Relaxed surfaces of HfZr5C5 (C2/m)

Miller indices refer to the conventional cell with roughly a = 10.5 Å, b = 4.7 Å, c = 6.7 Å, beta = 108.5°. A slab's termination, or an adsorbate's site, needn't be the most stable one. Unless it was free, the lattice is the bulk crystal's, which may come from another functional.

A (010) slab (20 C, 4 Hf and 20 Zr atoms), relaxed in RPBE:
44
Lattice="6.6972 0 0 -3.3514 10.007 0 0 0 22.084" pbc="T T F"
Zr 3.349 0 7.435
C 1.678 1.67 7.507
C 5.014 1.656 7.48
C 1.673 5.003 7.458
C 1.668 8.337 7.507
C -1.668 8.351 7.48
Zr 3.287 3.248 7.611
Zr 0.085 3.261 7.565
Zr 3.261 6.746 7.565
Zr 0.059 6.759 7.611
Hf 0 0 7.659
C 0.004 3.333 9.828
C 3.344 3.313 9.832
Zr -1.676 5.003 9.837
C 0.002 6.694 9.832
C 3.342 6.674 9.828
C 0 0 9.861
Zr 1.626 1.698 9.896
Zr 5.079 1.742 9.877
Hf 1.673 5.003 9.868
Zr -1.734 8.265 9.877
Zr 1.719 8.309 9.896
Hf 0 0 12.216
Zr 3.349 0 12.246
Zr 0.047 3.306 12.188
Zr 3.291 3.261 12.207
C 1.673 5.003 12.223
Zr 0.055 6.746 12.207
Zr 3.299 6.701 12.188
C 1.669 1.671 12.256
C 5.026 1.691 12.252
C -1.68 8.316 12.252
C 1.676 8.336 12.256
Hf 1.673 5.003 14.425
Zr 1.588 1.743 14.519
Zr 5.083 1.756 14.473
Zr -1.737 8.251 14.473
Zr 1.758 8.264 14.519
C 0 0 14.626
C -0.005 3.333 14.577
C 3.356 3.348 14.604
Zr -1.676 5.003 14.649
C -0.01 6.659 14.604
C 3.351 6.674 14.577

A (010) slab with H added as an adsorbate (20 C, 1 H, 4 Hf and 20 Zr atoms), relaxed in RPBE with the first 22 atoms held:
45
Lattice="6.6972 0 0 3.3459 10.007 0 0 0 22.084" pbc="T T F"
Zr 3.349 0 6.185
C 5.014 1.656 6.23
C 1.673 5.003 6.208
C 5.029 8.351 6.23
C 1.678 1.67 6.257
Zr 6.782 3.261 6.315
Zr 3.261 6.746 6.315
C 8.365 8.337 6.257
Hf 0 0 6.409
Zr 3.287 3.248 6.361
Zr 6.756 6.759 6.361
C 0 0 8.611
Zr 1.626 1.698 8.646
Zr 5.079 1.742 8.627
C 3.344 3.313 8.582
C 6.701 3.333 8.578
Hf 1.673 5.003 8.618
Zr 5.022 5.003 8.587
C 3.342 6.674 8.578
C 6.699 6.694 8.582
Zr 4.964 8.265 8.627
Zr 8.417 8.309 8.646
Zr 3.29 3.26 10.949
Zr 6.742 3.307 10.931
Zr 3.301 6.7 10.931
Zr 6.753 6.747 10.949
Hf -0.001 0 10.956
Zr 3.348 0 10.969
C 1.667 1.674 11.001
C 5.028 1.695 10.998
C 1.673 5.003 10.974
C 5.015 8.312 10.998
C 8.376 8.333 11.001
H 3.345 -0.001 13.148
Zr 5.098 1.775 13.215
Hf 1.673 5.003 13.179
Zr 4.946 8.234 13.215
Zr 1.577 1.759 13.251
C 6.692 3.343 13.327
C 3.352 6.664 13.327
Zr 8.467 8.246 13.252
C -0.001 0 13.394
C 3.354 3.331 13.368
Zr 5.022 5.004 13.392
C 6.689 6.676 13.368

A (010) slab with H added as an adsorbate (20 C, 1 H, 4 Hf and 20 Zr atoms), relaxed in RPBE with the first 22 atoms held:
45
Lattice="6.6972 0 0 3.3459 10.007 0 0 0 22.084" pbc="T T F"
Zr 3.349 0 6.185
C 5.014 1.656 6.23
C 1.673 5.003 6.208
C 5.029 8.351 6.23
C 1.678 1.67 6.257
Zr 6.782 3.261 6.315
Zr 3.261 6.746 6.315
C 8.365 8.337 6.257
Hf 0 0 6.409
Zr 3.287 3.248 6.361
Zr 6.756 6.759 6.361
C 0 0 8.611
Zr 1.626 1.698 8.646
Zr 5.079 1.742 8.627
C 3.344 3.313 8.582
C 6.701 3.333 8.578
Hf 1.673 5.003 8.618
Zr 5.022 5.003 8.587
C 3.342 6.674 8.578
C 6.699 6.694 8.582
Zr 4.964 8.265 8.627
Zr 8.417 8.309 8.646
Zr 3.29 3.269 10.938
Zr 6.738 3.309 10.933
Zr 3.297 6.698 10.933
Zr 6.753 6.739 10.938
Hf 0.009 0 10.961
Zr 3.349 0 11.006
C 1.665 1.675 11.007
C 5.032 1.691 11.011
C 8.367 5.004 10.966
C 5.012 8.311 11.004
C 8.38 8.338 11.013
Zr 5.057 1.793 13.219
Hf 8.361 5.005 13.166
Zr 4.976 8.196 13.21
Zr 1.609 1.797 13.252
C 6.683 3.347 13.323
C 3.338 6.659 13.325
Zr 8.423 8.221 13.26
C 3.334 3.342 13.354
Zr 5.011 5 13.382
C 6.676 6.66 13.354
C 6.652 0 13.459
H 0.585 0.01 14.42

A (010) slab with N added as an adsorbate (20 C, 4 Hf, 1 N and 20 Zr atoms), relaxed in RPBE with the first 22 atoms held:
45
Lattice="6.6972 0 0 3.3459 10.007 0 0 0 22.084" pbc="T T F"
Zr 3.349 0 6.185
C 5.014 1.656 6.23
C 1.673 5.003 6.208
C 5.029 8.351 6.23
C 1.678 1.67 6.257
Zr 6.782 3.261 6.315
Zr 3.261 6.746 6.315
C 8.365 8.337 6.257
Hf 0 0 6.409
Zr 3.287 3.248 6.361
Zr 6.756 6.759 6.361
C 0 0 8.611
Zr 1.626 1.698 8.646
Zr 5.079 1.742 8.627
C 3.344 3.313 8.582
C 6.701 3.333 8.578
Hf 1.673 5.003 8.618
Zr 5.022 5.003 8.587
C 3.342 6.674 8.578
C 6.699 6.694 8.582
Zr 4.964 8.265 8.627
Zr 8.417 8.309 8.646
Hf 0 0 10.944
Zr 3.296 3.275 10.944
Zr 6.748 6.732 10.944
C 1.673 1.674 11.006
C 5.024 1.684 11.001
Zr 6.746 3.298 10.954
C 1.673 5.003 10.978
Zr 3.297 6.709 10.954
C 5.019 8.322 11.001
C 8.37 8.333 11.006
Zr 3.349 0 11.064
N 3.348 0.001 13.227
Zr 5.037 1.697 13.227
Hf 1.673 5.003 13.184
Zr 5.007 8.309 13.227
Zr 1.655 1.67 13.26
C 6.689 3.344 13.329
C 3.353 3.355 13.348
C 3.353 6.663 13.33
C 6.689 6.653 13.348
Zr 8.389 8.336 13.26
C 0 0 13.36
Zr 5.022 5.003 13.412

A (010) slab with O added as an adsorbate (20 C, 4 Hf, 1 O and 20 Zr atoms), relaxed in RPBE with the first 22 atoms held:
45
Lattice="6.6972 0 0 3.3459 10.007 0 0 0 22.084" pbc="T T F"
Zr 3.349 0 6.185
C 5.014 1.656 6.23
C 1.673 5.003 6.208
C 5.029 8.351 6.23
C 1.678 1.67 6.257
Zr 6.782 3.261 6.315
Zr 3.261 6.746 6.315
C 8.365 8.337 6.257
Hf 0 0 6.409
Zr 3.287 3.248 6.361
Zr 6.756 6.759 6.361
C 0 0 8.611
Zr 1.626 1.698 8.646
Zr 5.079 1.742 8.627
C 3.344 3.313 8.582
C 6.701 3.333 8.578
Hf 1.673 5.003 8.618
Zr 5.022 5.003 8.587
C 3.342 6.674 8.578
C 6.699 6.694 8.582
Zr 4.964 8.265 8.627
Zr 8.417 8.309 8.646
Hf 0 0 10.946
Zr 3.293 3.275 10.945
Zr 6.744 3.303 10.944
Zr 3.299 6.704 10.944
Zr 6.75 6.732 10.945
Zr 3.349 0 11.034
C 1.674 1.67 11.011
C 5.022 1.685 11.01
C 1.673 5.003 10.977
C 5.021 8.322 11.01
C 8.369 8.337 11.011
O 3.348 0 13.235
Zr 1.619 1.709 13.248
Zr 5.06 1.73 13.218
Hf 1.673 5.003 13.183
Zr 4.983 8.277 13.218
Zr 8.425 8.298 13.248
C 6.69 3.334 13.333
C 3.353 6.673 13.333
C 0 0 13.361
C 3.353 3.35 13.35
Zr 5.022 5.003 13.406
C 6.691 6.657 13.35

A (010) slab (20 C, 4 Hf and 20 Zr atoms), relaxed in r2SCAN:
44
Lattice="6.6617 0 0 -3.3349 9.9525 0 0 0 22.0455" pbc="T T F"
Zr 3.331 0 7.418
C 4.989 1.643 7.491
C 1.668 1.659 7.517
C 1.663 4.976 7.473
C -1.663 8.31 7.491
C 1.659 8.294 7.517
Zr 0.084 3.241 7.559
Zr 3.271 3.231 7.608
Zr 0.056 6.721 7.608
Zr 3.243 6.711 7.559
Hf 0 0 7.662
C 0 0 9.847
C 0.006 3.314 9.813
C 3.324 3.296 9.816
Zr -1.667 4.976 9.821
C 3.321 6.639 9.813
C 0.003 6.656 9.816
Zr 1.619 1.687 9.884
Zr 5.052 1.733 9.864
Hf 1.663 4.976 9.854
Zr -1.725 8.22 9.864
Zr 1.707 8.266 9.884
Hf 0 0 12.192
Zr 3.331 0 12.224
C 1.657 1.663 12.233
C 5.001 1.68 12.229
Zr 3.273 3.244 12.181
Zr 0.044 3.29 12.162
C 1.663 4.976 12.199
Zr 0.054 6.709 12.181
Zr 3.283 6.663 12.162
C -1.674 8.273 12.229
C 1.67 8.29 12.233
Zr 5.054 1.745 14.437
Hf 1.663 4.976 14.384
Zr -1.727 8.208 14.437
Zr 1.579 1.735 14.486
C -0.004 3.317 14.528
C 3.331 6.635 14.528
Zr 1.747 8.218 14.486
C 0 0 14.572
C 3.336 3.333 14.554
Zr -1.667 4.976 14.628
C -0.009 6.619 14.554

A (010) slab with H added as an adsorbate (20 C, 1 H, 4 Hf and 20 Zr atoms), relaxed in r2SCAN with the first 22 atoms held:
45
Lattice="6.6617 0 0 3.3268 9.9525 0 0 0 22.0455" pbc="T T F"
Zr 3.331 0 6.168
C 4.989 1.643 6.241
C 1.663 4.976 6.223
C 4.999 8.31 6.241
C 1.668 1.659 6.267
Zr 6.746 3.241 6.309
Zr 3.243 6.711 6.309
C 8.321 8.294 6.267
Hf 0 0 6.412
Zr 3.271 3.231 6.358
Zr 6.717 6.721 6.358
C 0 0 8.597
Zr 1.619 1.687 8.634
Zr 5.052 1.733 8.614
C 3.324 3.296 8.566
C 6.668 3.314 8.563
Hf 1.663 4.976 8.604
Zr 4.994 4.976 8.571
C 3.321 6.639 8.563
C 6.665 6.656 8.566
Zr 4.937 8.22 8.614
Zr 8.369 8.266 8.634
Hf 0 0 10.93
Zr 3.331 0 10.938
Zr 3.272 3.243 10.922
Zr 6.703 3.291 10.903
C 1.663 4.976 10.949
Zr 3.286 6.662 10.903
Zr 6.717 6.71 10.922
C 1.654 1.665 10.978
C 5.002 1.683 10.976
C 4.986 8.269 10.976
C 8.334 8.288 10.978
H 3.328 0 13.108
Hf 1.663 4.976 13.135
Zr 1.566 1.751 13.216
Zr 5.067 1.764 13.178
Zr 4.921 8.19 13.177
Zr 8.422 8.202 13.216
C 0 0 13.34
C 3.332 3.316 13.317
C 6.657 3.326 13.279
C 3.331 6.627 13.279
C 6.656 6.637 13.317
Zr 4.994 4.977 13.37

A (010) slab with H added as an adsorbate (20 C, 1 H, 4 Hf and 20 Zr atoms), relaxed in r2SCAN with the first 22 atoms held:
45
Lattice="6.6617 0 0 3.3268 9.9525 0 0 0 22.0455" pbc="T T F"
Zr 3.331 0 6.168
C 4.989 1.643 6.241
C 1.663 4.976 6.223
C 4.999 8.31 6.241
C 1.668 1.659 6.267
Zr 6.746 3.241 6.309
Zr 3.243 6.711 6.309
C 8.321 8.294 6.267
Hf 0 0 6.412
Zr 3.271 3.231 6.358
Zr 6.717 6.721 6.358
C 0 0 8.597
Zr 1.619 1.687 8.634
Zr 5.052 1.733 8.614
C 3.324 3.296 8.566
C 6.668 3.314 8.563
Hf 1.663 4.976 8.604
Zr 4.994 4.976 8.571
C 3.321 6.639 8.563
C 6.665 6.656 8.566
Zr 4.937 8.22 8.614
Zr 8.369 8.266 8.634
Hf 0.009 -0.001 10.932
Zr 3.272 3.251 10.912
Zr 6.7 3.293 10.906
C 8.322 4.977 10.943
Zr 3.281 6.66 10.906
Zr 6.717 6.703 10.912
Zr 3.332 0 10.981
C 1.653 1.666 10.983
C 5.007 1.68 10.988
C 4.981 8.268 10.981
C 8.338 8.292 10.989
Hf 8.317 4.978 13.125
Zr 1.601 1.789 13.217
Zr 5.03 1.782 13.182
Zr 4.949 8.156 13.173
Zr 8.376 8.175 13.225
C 3.316 3.328 13.304
C 6.649 3.33 13.276
C 3.318 6.622 13.278
C 6.64 6.621 13.304
C 6.62 0.001 13.402
Zr 4.985 4.973 13.363
H 3.914 9.947 14.354

A (010) slab with N added as an adsorbate (20 C, 4 Hf, 1 N and 20 Zr atoms), relaxed in r2SCAN with the first 22 atoms held:
45
Lattice="6.6617 0 0 3.3268 9.9525 0 0 0 22.0455" pbc="T T F"
Zr 3.331 0 6.168
C 4.989 1.643 6.241
C 1.663 4.976 6.223
C 4.999 8.31 6.241
C 1.668 1.659 6.267
Zr 6.746 3.241 6.309
Zr 3.243 6.711 6.309
C 8.321 8.294 6.267
Hf 0 0 6.412
Zr 3.271 3.231 6.358
Zr 6.717 6.721 6.358
C 0 0 8.597
Zr 1.619 1.687 8.634
Zr 5.052 1.733 8.614
C 3.324 3.296 8.566
C 6.668 3.314 8.563
Hf 1.663 4.976 8.604
Zr 4.994 4.976 8.571
C 3.321 6.639 8.563
C 6.665 6.656 8.566
Zr 4.937 8.22 8.614
Zr 8.369 8.266 8.634
Hf 0 0 10.921
Zr 3.279 3.259 10.92
Zr 6.709 3.282 10.93
Zr 3.28 6.671 10.93
Zr 6.709 6.694 10.92
Zr 3.331 0 11.04
C 1.662 1.664 10.984
C 4.998 1.671 10.979
C 1.663 4.976 10.953
C 4.99 8.281 10.979
C 8.326 8.288 10.984
Hf 1.664 4.976 13.142
N 3.33 0.001 13.176
Zr 1.644 1.664 13.228
Zr 5.01 1.687 13.193
Zr 4.979 8.264 13.193
Zr 8.344 8.287 13.228
C 0 0 13.305
C 3.333 3.338 13.295
C 6.654 3.328 13.275
C 3.334 6.626 13.275
C 6.655 6.615 13.295
Zr 4.995 4.976 13.391

A (010) slab (20 C, 4 Hf and 20 Zr atoms), relaxed in HSE06+D4 with the first 22 atoms held:
44
Lattice="6.6617 0 0 3.3268 9.9525 0 0 0 22.0455" pbc="T T F"
Zr 3.331 0 6.168
C 4.989 1.643 6.241
C 1.663 4.976 6.223
C 4.999 8.31 6.241
C 1.668 1.659 6.267
Zr 6.746 3.241 6.309
Zr 3.243 6.711 6.309
C 8.321 8.294 6.267
Hf 0 0 6.412
Zr 3.271 3.231 6.358
Zr 6.717 6.721 6.358
C 0 0 8.597
Zr 1.619 1.687 8.634
Zr 5.052 1.733 8.614
C 3.324 3.296 8.566
C 6.668 3.314 8.563
Hf 1.663 4.976 8.604
Zr 4.994 4.976 8.571
C 3.321 6.639 8.563
C 6.665 6.656 8.566
Zr 4.937 8.22 8.614
Zr 8.369 8.266 8.634
Hf 0 0 10.922
Zr 3.27 3.242 10.911
Zr 6.714 3.285 10.887
C 1.663 4.976 10.925
Zr 3.274 6.668 10.887
Zr 6.719 6.711 10.911
Zr 3.331 0 10.955
C 1.663 1.657 10.957
C 4.996 1.685 10.95
C 4.993 8.267 10.95
C 8.326 8.295 10.957
Zr 5.06 1.753 13.146
Hf 1.663 4.976 13.107
Zr 4.928 8.2 13.146
Zr 1.576 1.735 13.194
C 6.656 3.318 13.23
C 3.332 6.635 13.23
Zr 8.413 8.217 13.194
C 0 0 13.29
C 3.341 3.327 13.265
Zr 4.994 4.976 13.311
C 6.647 6.625 13.265

A (010) slab with N added as an adsorbate (20 C, 4 Hf, 1 N and 20 Zr atoms), relaxed in HSE06+D4 with the first 22 atoms held:
45
Lattice="6.6617 0 0 3.3268 9.9525 0 0 0 22.0455" pbc="T T F"
Zr 3.331 0 6.168
C 4.989 1.643 6.241
C 1.663 4.976 6.223
C 4.999 8.31 6.241
C 1.668 1.659 6.267
Zr 6.746 3.241 6.309
Zr 3.243 6.711 6.309
C 8.321 8.294 6.267
Hf 0 0 6.412
Zr 3.271 3.231 6.358
Zr 6.717 6.721 6.358
C 0 0 8.597
Zr 1.619 1.687 8.634
Zr 5.052 1.733 8.614
C 3.324 3.296 8.566
C 6.668 3.314 8.563
Hf 1.663 4.976 8.604
Zr 4.994 4.976 8.571
C 3.321 6.639 8.563
C 6.665 6.656 8.566
Zr 4.937 8.22 8.614
Zr 8.369 8.266 8.634
Hf 0 0 10.902
C 4.992 1.678 10.948
Zr 3.273 3.255 10.9
Zr 6.714 3.279 10.905
C 1.663 4.976 10.929
Zr 3.275 6.674 10.905
Zr 6.715 6.698 10.9
C 4.996 8.274 10.948
Zr 3.331 0 11.022
C 1.664 1.663 10.955
C 8.325 8.29 10.955
N 3.33 0.001 13.116
Zr 5.012 1.694 13.146
Hf 1.664 4.976 13.108
Zr 4.977 8.258 13.146
Zr 1.635 1.663 13.181
C 3.342 3.331 13.242
C 6.652 3.322 13.215
C 3.336 6.632 13.215
C 6.646 6.623 13.242
Zr 8.354 8.288 13.181
C 0 0 13.262
Zr 4.995 4.976 13.317

A (010) slab with O added as an adsorbate (20 C, 4 Hf, 1 O and 20 Zr atoms), relaxed in r2SCAN with the first 22 atoms held:
45
Lattice="6.6617 0 0 3.3268 9.9525 0 0 0 22.0455" pbc="T T F"
Zr 3.331 0 6.168
C 4.989 1.643 6.241
C 1.663 4.976 6.223
C 4.999 8.31 6.241
C 1.668 1.659 6.267
Zr 6.746 3.241 6.309
Zr 3.243 6.711 6.309
C 8.321 8.294 6.267
Hf 0 0 6.412
Zr 3.271 3.231 6.358
Zr 6.717 6.721 6.358
C 0 0 8.597
Zr 1.619 1.687 8.634
Zr 5.052 1.733 8.614
C 3.324 3.296 8.566
C 6.668 3.314 8.563
Hf 1.663 4.976 8.604
Zr 4.994 4.976 8.571
C 3.321 6.639 8.563
C 6.665 6.656 8.566
Zr 4.937 8.22 8.614
Zr 8.369 8.266 8.634
Hf 0 0 10.92
Zr 3.276 3.258 10.919
Zr 6.706 3.285 10.918
Zr 3.282 6.667 10.918
Zr 6.712 6.695 10.919
Zr 3.331 0 11.005
C 1.663 1.66 10.989
C 4.996 1.673 10.988
C 1.663 4.976 10.954
C 4.992 8.28 10.988
C 8.326 8.292 10.989
Hf 1.663 4.976 13.141
O 3.33 0.001 13.178
Zr 1.612 1.7 13.214
Zr 5.03 1.716 13.182
Zr 4.958 8.236 13.182
Zr 8.377 8.252 13.214
C 0 0 13.309
C 3.332 3.33 13.3
C 6.656 3.316 13.284
C 3.333 6.636 13.284
C 6.656 6.623 13.3
Zr 4.994 4.976 13.384

A (010) slab with OH added as an adsorbate (20 C, 1 H, 4 Hf, 1 O and 20 Zr atoms), relaxed in RPBE with the first 22 atoms held:
46
Lattice="6.6972 0 0 3.3459 10.007 0 0 0 22.084" pbc="T T F"
Zr 3.349 0 6.185
C 5.014 1.656 6.23
C 1.673 5.003 6.208
C 5.029 8.351 6.23
C 1.678 1.67 6.257
Zr 6.782 3.261 6.315
Zr 3.261 6.746 6.315
C 8.365 8.337 6.257
Hf 0 0 6.409
Zr 3.287 3.248 6.361
Zr 6.756 6.759 6.361
C 0 0 8.611
Zr 1.626 1.698 8.646
Zr 5.079 1.742 8.627
C 3.344 3.313 8.582
C 6.701 3.333 8.578
Hf 1.673 5.003 8.618
Zr 5.022 5.003 8.587
C 3.342 6.674 8.578
C 6.699 6.694 8.582
Zr 4.964 8.265 8.627
Zr 8.417 8.309 8.646
Zr 3.349 0 10.885
Zr 3.292 3.267 10.949
Zr 6.742 3.307 10.927
Zr 3.301 6.7 10.927
Zr 6.751 6.74 10.949
Hf 0 0 10.956
C 1.673 1.667 11.013
C 5.021 1.685 11.013
C 1.673 5.004 10.974
C 5.023 8.323 11.013
C 8.37 8.34 11.013
Zr 1.581 1.752 13.246
Zr 5.091 1.77 13.218
Hf 1.673 5.004 13.18
Zr 4.952 8.237 13.218
Zr 8.461 8.256 13.246
C 6.693 3.335 13.338
C 3.35 6.672 13.338
C 0 0 13.368
C 3.355 3.356 13.353
Zr 5.022 5.004 13.391
C 6.688 6.651 13.353
O 3.349 0.001 13.771
H 3.347 0.001 14.745
